Relaxed structures from a DFT study of AlCl3 adsorbed on amorphous Al2O3 with 7.2 OH per nm²

They can include metastable forms and reference structures, such as a clean host or a free molecule. Learned potentials proposed many of the starting structures, and made any amorphous part.

A slab (Al37Cl3H14O61), relaxed in r2SCAN+rVV10 with the first 52 atoms held:
115
Lattice="10.3634 0 0 -0.0736 10.699 0 0 0 33" pbc="T T F"
H 0.559 4.656 5
H 9.607 0.713 5.199
H 5.632 10.403 5.731
O 0.467 5.129 5.829
O 9.748 10.666 5.761
H 9.216 6.821 6.071
O 5.081 10.394 6.52
H 5.85 3.325 6.611
H 1.074 0.032 6.696
O 8.667 6.339 6.703
O 9.895 2.857 6.856
O 7.309 9.059 6.923
O 7.394 1.112 7.008
O 5.21 2.731 7.013
O 2.407 3.369 7.13
Al 9.449 4.684 7.081
Al 1.776 5.05 7.104
O 2.843 6.349 7.106
Al 8.641 10.293 7.097
O 1.708 0.529 7.281
Al 1.059 2.227 7.485
Al 5.694 1.061 7.626
O 7.882 4.029 7.639
O 9.609 8.793 7.656
Al 5.698 9.097 7.78
Al 8.473 2.212 7.85
Al 8.071 7.673 7.858
O 3.776 9.044 8.201
Al 3.864 3.176 8.336
O 0.419 4.942 8.326
O 9.387 0.712 8.424
Al 3.141 7.388 8.432
O 4.031 1.361 8.509
O 6.329 7.542 8.528
Al 2.936 10.63 8.5
O 5.972 10.427 8.972
Al 6.879 4.149 9.114
O 0.801 2.328 9.245
O 5.134 4.168 9.174
Al 10.305 8.272 9.16
O 1.593 7.613 9.329
O 9.011 7.104 9.36
O 7.605 2.534 9.503
O 2.728 4.054 9.619
Al 0.226 0.58 9.739
O 4.096 6.629 9.674
Al 0.954 4.024 9.782
O 1.936 10.629 9.955
O 7.274 5.504 10.122
Al 5.875 6.843 10.183
O 9.971 9.604 10.252
Al 4.009 4.947 10.604
Al 5.876 10.119 10.638
Al 8.893 5.935 10.704
O 10.069 4.561 10.959
Al 8.012 1.806 11.092
Al 1.992 7.284 11.079
O 9.733 1.306 11.215
O 6.365 8.45 11.188
O 4.381 10.556 11.489
O 6.879 0.543 11.578
O 2.467 5.651 11.556
O 5.237 5.967 11.614
O 0.284 7.439 11.679
Al 2.55 10.402 11.687
O 4.479 3.601 11.818
Al 10.105 9.145 11.902
O 2.753 8.532 12.062
O 7.609 3.084 12.214
O 2.287 1.463 12.268
O 8.627 5.941 12.511
O 0.898 10.241 12.528
Al 0.398 1.225 12.735
Al 3.5 2.538 12.815
Al 6.001 3.345 12.807
Al 9.708 4.381 12.828
Al 7.072 8.519 12.863
Al 5.359 0.228 13.034
O 8.822 8.626 12.957
Al 2.256 5.408 13.286
Al 5.137 6.154 13.316
O 0.151 2.888 13.368
O 5.063 1.908 13.497
Al 9.962 7.072 13.477
O 0.56 5.535 13.567
O 2.595 3.737 13.807
O 6.492 7.157 13.788
O 6.62 9.988 13.785
H 1.681 3.349 13.942
O 6.037 4.731 13.925
O 3.496 6.548 13.862
Al 2.869 8.345 13.943
O 3.9 9.985 13.882
O 9.422 0.822 13.972
Al 7.639 5.666 14.095
O 1 8.069 14.191
O 8.627 4.192 14.363
Al 9.125 2.509 14.638
Al 8.028 10.615 14.698
H 3.883 10.107 14.849
O 8.852 6.774 14.944
H 0.842 8.438 15.071
O 7.604 1.585 15.288
H 8.574 7.621 15.363
Cl 2.12 1.044 15.568
O 3.118 8.563 15.677
O 8.416 9.365 15.824
H 6.938 1.87 15.915
O 10.008 2.76 16.227
H 3.04 7.841 16.298
H 9.996 3.698 16.453
H 8.912 9.605 16.616
Al 0.879 1.812 17.14
Cl 10.239 0.225 18.14
Cl 1.844 3.226 18.37

A slab (Al37Cl3H14O61), relaxed in r2SCAN+rVV10 with the first 52 atoms held:
115
Lattice="10.3634 0 0 -0.0736 10.699 0 0 0 33" pbc="T T F"
H 0.559 4.656 5
H 9.607 0.713 5.199
H 5.632 10.403 5.731
O 0.467 5.129 5.829
O 9.748 10.666 5.761
H 9.216 6.821 6.071
O 5.081 10.394 6.52
H 5.85 3.325 6.611
H 1.074 0.032 6.696
O 8.667 6.339 6.703
O 9.895 2.857 6.856
O 7.309 9.059 6.923
O 7.394 1.112 7.008
O 5.21 2.731 7.013
O 2.407 3.369 7.13
Al 9.449 4.684 7.081
Al 1.776 5.05 7.104
O 2.843 6.349 7.106
Al 8.641 10.293 7.097
O 1.708 0.529 7.281
Al 1.059 2.227 7.485
Al 5.694 1.061 7.626
O 7.882 4.029 7.639
O 9.609 8.793 7.656
Al 5.698 9.097 7.78
Al 8.473 2.212 7.85
Al 8.071 7.673 7.858
O 3.776 9.044 8.201
Al 3.864 3.176 8.336
O 0.419 4.942 8.326
O 9.387 0.712 8.424
Al 3.141 7.388 8.432
O 4.031 1.361 8.509
O 6.329 7.542 8.528
Al 2.936 10.63 8.5
O 5.972 10.427 8.972
Al 6.879 4.149 9.114
O 0.801 2.328 9.245
O 5.134 4.168 9.174
Al 10.305 8.272 9.16
O 1.593 7.613 9.329
O 9.011 7.104 9.36
O 7.605 2.534 9.503
O 2.728 4.054 9.619
Al 0.226 0.58 9.739
O 4.096 6.629 9.674
Al 0.954 4.024 9.782
O 1.936 10.629 9.955
O 7.274 5.504 10.122
Al 5.875 6.843 10.183
O 9.971 9.604 10.252
Al 4.009 4.947 10.604
Al 5.876 10.122 10.637
Al 8.892 5.935 10.699
O 10.08 4.582 10.956
Al 8.013 1.809 11.094
Al 2.004 7.286 11.086
O 9.729 1.294 11.21
O 6.366 8.453 11.188
O 4.386 10.574 11.489
O 6.882 0.539 11.584
O 2.48 5.648 11.584
O 5.237 5.966 11.617
O 0.303 7.457 11.693
Al 2.557 10.422 11.68
O 4.48 3.581 11.787
Al 10.119 9.165 11.907
O 2.764 8.551 12.055
O 7.594 3.085 12.208
O 2.292 1.495 12.271
O 8.645 5.962 12.507
O 0.916 10.263 12.523
Al 0.411 1.252 12.727
Al 3.514 2.549 12.828
Al 5.994 3.364 12.793
Al 9.741 4.408 12.83
Al 7.084 8.533 12.858
Al 5.381 0.246 13.026
O 8.833 8.648 12.964
O 0.102 2.895 13.313
Al 2.277 5.432 13.322
Al 5.137 6.173 13.318
O 5.078 1.919 13.505
Al 9.978 7.088 13.475
O 0.582 5.551 13.588
O 6.502 7.171 13.782
O 6.631 9.995 13.793
O 2.882 3.851 13.903
O 6.038 4.747 13.917
O 3.508 6.61 13.869
Al 2.874 8.381 13.937
O 3.918 10.006 13.885
O 9.455 0.812 13.986
Al 7.643 5.68 14.078
O 1.007 8.092 14.189
O 8.628 4.218 14.356
Al 9.139 2.523 14.582
Al 8.041 10.634 14.693
H 2.656 3.668 14.837
O 8.861 6.788 14.942
H 3.919 10.106 14.855
H 0.883 8.402 15.096
O 7.618 1.61 15.258
H 8.573 7.629 15.358
Cl 2.077 1.071 15.582
O 3.075 8.613 15.685
H 6.877 1.934 15.771
O 8.402 9.408 15.862
O 9.987 2.877 16.195
H 9.793 3.818 16.314
H 3.093 7.867 16.282
H 8.856 9.613 16.68
Al 1.159 2.401 16.982
Cl 2.299 4.235 16.971
Cl 0.812 1.557 18.869

A slab (Al37Cl3H14O61), relaxed in r2SCAN+rVV10 with the first 52 atoms held:
115
Lattice="10.3634 0 0 -0.0736 10.699 0 0 0 33" pbc="T T F"
H 0.559 4.656 5
H 9.607 0.713 5.199
H 5.632 10.403 5.731
O 0.467 5.129 5.829
O 9.748 10.666 5.761
H 9.216 6.821 6.071
O 5.081 10.394 6.52
H 5.85 3.325 6.611
H 1.074 0.032 6.696
O 8.667 6.339 6.703
O 9.895 2.857 6.856
O 7.309 9.059 6.923
O 7.394 1.112 7.008
O 5.21 2.731 7.013
O 2.407 3.369 7.13
Al 9.449 4.684 7.081
Al 1.776 5.05 7.104
O 2.843 6.349 7.106
Al 8.641 10.293 7.097
O 1.708 0.529 7.281
Al 1.059 2.227 7.485
Al 5.694 1.061 7.626
O 7.882 4.029 7.639
O 9.609 8.793 7.656
Al 5.698 9.097 7.78
Al 8.473 2.212 7.85
Al 8.071 7.673 7.858
O 3.776 9.044 8.201
Al 3.864 3.176 8.336
O 0.419 4.942 8.326
O 9.387 0.712 8.424
Al 3.141 7.388 8.432
O 4.031 1.361 8.509
O 6.329 7.542 8.528
Al 2.936 10.63 8.5
O 5.972 10.427 8.972
Al 6.879 4.149 9.114
O 0.801 2.328 9.245
O 5.134 4.168 9.174
Al 10.305 8.272 9.16
O 1.593 7.613 9.329
O 9.011 7.104 9.36
O 7.605 2.534 9.503
O 2.728 4.054 9.619
Al 0.226 0.58 9.739
O 4.096 6.629 9.674
Al 0.954 4.024 9.782
O 1.936 10.629 9.955
O 7.274 5.504 10.122
Al 5.875 6.843 10.183
O 9.971 9.604 10.252
Al 4.009 4.947 10.604
Al 5.887 10.139 10.647
Al 8.888 5.941 10.726
O 10.044 4.542 10.94
Al 8.033 1.825 11.1
Al 1.991 7.259 11.072
O 9.738 1.306 11.192
O 6.36 8.455 11.179
O 4.381 10.549 11.507
O 6.87 0.598 11.569
O 2.462 5.63 11.565
O 5.226 5.973 11.609
O 0.262 7.407 11.65
Al 2.552 10.378 11.684
O 4.524 3.581 11.795
Al 10.096 9.124 11.897
O 2.753 8.511 12.051
O 2.28 1.45 12.308
O 7.737 3.075 12.34
O 0.905 10.216 12.504
O 8.598 5.869 12.555
Al 0.388 1.198 12.691
Al 3.521 2.538 12.779
Al 6.044 3.322 12.828
Al 9.627 4.343 12.798
Al 7.054 8.475 12.856
O 8.799 8.617 12.924
Al 5.327 0.212 13.069
O 0.058 2.851 13.34
Al 2.232 5.389 13.301
Al 5.139 6.124 13.314
Al 9.949 7.004 13.417
O 5.062 1.902 13.493
O 0.527 5.454 13.532
O 2.599 3.704 13.805
O 6.451 7.162 13.819
O 6.599 9.958 13.755
O 9.443 0.706 13.909
O 6.039 4.706 13.895
O 3.489 6.525 13.863
Al 2.852 8.314 13.929
O 3.843 10.01 13.903
H 1.696 3.337 13.982
O 1.007 7.995 14.138
Al 7.536 5.713 14.421
Al 9.128 2.372 14.585
O 8.619 4.179 14.702
Al 8.034 10.539 14.662
O 8.93 6.836 14.878
H 3.839 10.051 14.879
H 0.868 8.167 15.081
O 7.59 1.502 15.225
H 8.718 7.652 15.382
O 3.049 8.584 15.668
O 8.482 9.358 15.839
H 7.249 1.789 16.09
O 10.017 2.73 16.107
H 3.076 7.873 16.307
Al 8.938 4.233 16.586
Cl 7 5.682 16.643
H 8.152 9.344 16.738
H 10.133 2.103 16.825
Cl 0.057 5.51 17.417
Cl 7.834 2.911 17.981

A slab (Al37Cl3H14O61), relaxed in r2SCAN+rVV10 with the first 52 atoms held:
115
Lattice="10.3634 0 0 -0.0736 10.699 0 0 0 33" pbc="T T F"
H 0.559 4.656 5
H 9.607 0.713 5.199
H 5.632 10.403 5.731
O 0.467 5.129 5.829
O 9.748 10.666 5.761
H 9.216 6.821 6.071
O 5.081 10.394 6.52
H 5.85 3.325 6.611
H 1.074 0.032 6.696
O 8.667 6.339 6.703
O 9.895 2.857 6.856
O 7.309 9.059 6.923
O 7.394 1.112 7.008
O 5.21 2.731 7.013
O 2.407 3.369 7.13
Al 9.449 4.684 7.081
Al 1.776 5.05 7.104
O 2.843 6.349 7.106
Al 8.641 10.293 7.097
O 1.708 0.529 7.281
Al 1.059 2.227 7.485
Al 5.694 1.061 7.626
O 7.882 4.029 7.639
O 9.609 8.793 7.656
Al 5.698 9.097 7.78
Al 8.473 2.212 7.85
Al 8.071 7.673 7.858
O 3.776 9.044 8.201
Al 3.864 3.176 8.336
O 0.419 4.942 8.326
O 9.387 0.712 8.424
Al 3.141 7.388 8.432
O 4.031 1.361 8.509
O 6.329 7.542 8.528
Al 2.936 10.63 8.5
O 5.972 10.427 8.972
Al 6.879 4.149 9.114
O 0.801 2.328 9.245
O 5.134 4.168 9.174
Al 10.305 8.272 9.16
O 1.593 7.613 9.329
O 9.011 7.104 9.36
O 7.605 2.534 9.503
O 2.728 4.054 9.619
Al 0.226 0.58 9.739
O 4.096 6.629 9.674
Al 0.954 4.024 9.782
O 1.936 10.629 9.955
O 7.274 5.504 10.122
Al 5.875 6.843 10.183
O 9.971 9.604 10.252
Al 4.009 4.947 10.604
Al 5.9 10.14 10.645
Al 8.898 5.938 10.678
O 10.013 4.522 10.893
Al 8.049 1.827 11.082
Al 2.031 7.234 11.084
O 9.73 1.265 11.204
O 6.386 8.474 11.217
O 4.409 10.598 11.491
O 6.877 0.613 11.582
O 5.242 5.964 11.603
O 0.304 7.393 11.631
O 4.541 3.554 11.733
O 2.452 5.618 11.695
Al 2.583 10.411 11.664
Al 10.162 9.114 11.899
O 2.777 8.555 11.993
O 7.735 3.163 12.234
O 2.306 1.475 12.329
O 8.638 5.936 12.455
O 0.942 10.235 12.505
Al 0.416 1.22 12.707
Al 9.403 4.268 12.692
Al 3.563 2.55 12.777
Al 6.046 3.378 12.755
Al 7.122 8.496 12.894
Al 5.441 0.251 13.033
O 8.878 8.591 12.969
O 10.313 2.857 13.217
Al 5.191 6.174 13.306
Al 9.91 6.972 13.33
O 5.139 1.932 13.48
Al 2.235 5.464 13.52
O 0.435 5.359 13.678
O 3.579 6.666 13.817
O 6.552 7.153 13.833
O 6.733 10.026 13.789
O 2.845 3.78 13.874
O 6.025 4.704 13.881
Al 2.893 8.376 13.861
O 3.997 9.991 13.865
O 1.027 7.914 14.035
O 9.604 0.718 14.07
O 8.658 4.238 14.577
Al 9.307 2.436 14.684
H 2.454 3.495 14.714
Al 7.395 5.649 14.689
Al 8.169 10.543 14.749
H 3.947 10.014 14.843
O 9.059 6.658 14.999
H 0.948 8.155 14.971
O 7.856 1.54 15.44
Al 10.152 4.984 15.548
H 8.896 7.49 15.513
O 2.885 8.766 15.6
O 0.213 3.086 15.791
O 8.548 9.256 15.851
H 7.145 1.914 15.966
Cl 1.94 5.605 16.05
H 2.941 8.056 16.241
Cl 6.437 5.875 16.605
H 0.219 2.97 16.749
H 8.11 9.165 16.699
Cl 9.511 5.099 17.633

A slab (Al36H14O61), relaxed in r2SCAN+rVV10 with the first 52 atoms held:
111
Lattice="10.3634 0 0 -0.0736 10.699 0 0 0 29" pbc="T T F"
H 0.559 4.656 5
H 9.607 0.713 5.199
H 5.632 10.403 5.731
O 0.467 5.129 5.829
O 9.748 10.666 5.761
H 9.216 6.821 6.071
O 5.081 10.394 6.52
H 5.85 3.325 6.611
H 1.074 0.032 6.696
O 8.667 6.339 6.703
O 9.895 2.857 6.856
O 7.309 9.059 6.923
O 7.394 1.112 7.008
O 5.21 2.731 7.013
O 2.407 3.369 7.13
Al 9.449 4.684 7.081
Al 1.776 5.05 7.104
O 2.843 6.349 7.106
Al 8.641 10.293 7.097
O 1.708 0.529 7.281
Al 1.059 2.227 7.485
Al 5.694 1.061 7.626
O 7.882 4.029 7.639
O 9.609 8.793 7.656
Al 8.473 2.212 7.85
Al 5.698 9.097 7.78
Al 8.071 7.673 7.858
O 3.776 9.044 8.201
Al 3.864 3.176 8.336
O 0.419 4.942 8.326
O 9.387 0.712 8.424
Al 3.141 7.388 8.432
O 4.031 1.361 8.509
O 6.329 7.542 8.528
Al 2.936 10.63 8.5
O 5.972 10.427 8.972
Al 6.879 4.149 9.114
O 0.801 2.328 9.245
O 5.134 4.168 9.174
Al 10.305 8.272 9.16
O 1.593 7.613 9.329
O 9.011 7.104 9.36
O 7.605 2.534 9.503
O 2.728 4.054 9.619
Al 0.226 0.58 9.739
O 4.096 6.629 9.674
Al 0.954 4.024 9.782
O 1.936 10.629 9.955
O 7.274 5.504 10.122
Al 5.875 6.843 10.183
O 9.971 9.604 10.252
Al 4.009 4.947 10.604
Al 5.878 10.121 10.641
Al 8.893 5.928 10.706
O 10.07 4.555 10.959
Al 8.005 1.816 11.093
Al 1.992 7.278 11.08
O 9.727 1.315 11.2
O 6.367 8.452 11.194
O 4.38 10.544 11.5
O 6.871 0.553 11.584
O 2.478 5.652 11.566
O 5.235 5.974 11.619
O 0.284 7.436 11.674
Al 2.545 10.4 11.687
O 4.49 3.603 11.811
Al 10.098 9.14 11.902
O 2.749 8.531 12.068
O 7.602 3.119 12.177
O 2.297 1.443 12.296
O 8.629 5.929 12.514
O 0.888 10.24 12.525
Al 0.371 1.226 12.716
Al 3.503 2.549 12.797
Al 6.011 3.34 12.812
Al 9.706 4.349 12.834
Al 7.072 8.514 12.872
Al 5.356 0.232 13.04
O 8.82 8.612 12.956
Al 2.26 5.395 13.297
Al 5.146 6.151 13.322
O 0.223 2.889 13.365
O 5.054 1.911 13.497
Al 9.957 7.051 13.459
O 0.561 5.526 13.555
H 1.613 3.337 13.829
O 2.576 3.713 13.803
O 6.5 7.15 13.803
O 6.615 9.987 13.792
O 9.408 0.843 13.93
O 6.039 4.725 13.934
O 3.501 6.549 13.883
Al 2.855 8.344 13.935
O 3.88 10.001 13.907
Al 7.656 5.631 14.101
O 0.996 8.052 14.18
O 8.651 4.157 14.356
Al 8.024 10.663 14.684
Al 9.241 2.509 14.779
O 8.861 6.761 14.945
H 3.902 10.068 14.879
H 0.864 8.331 15.095
O 7.6 1.603 15.293
H 8.565 7.605 15.347
O 3.044 8.591 15.691
O 8.412 9.421 15.835
H 7.062 1.846 16.046
O 10.132 2.425 16.255
H 3.119 7.841 16.278
H 0.13 3.219 16.644
H 8.966 9.656 16.582
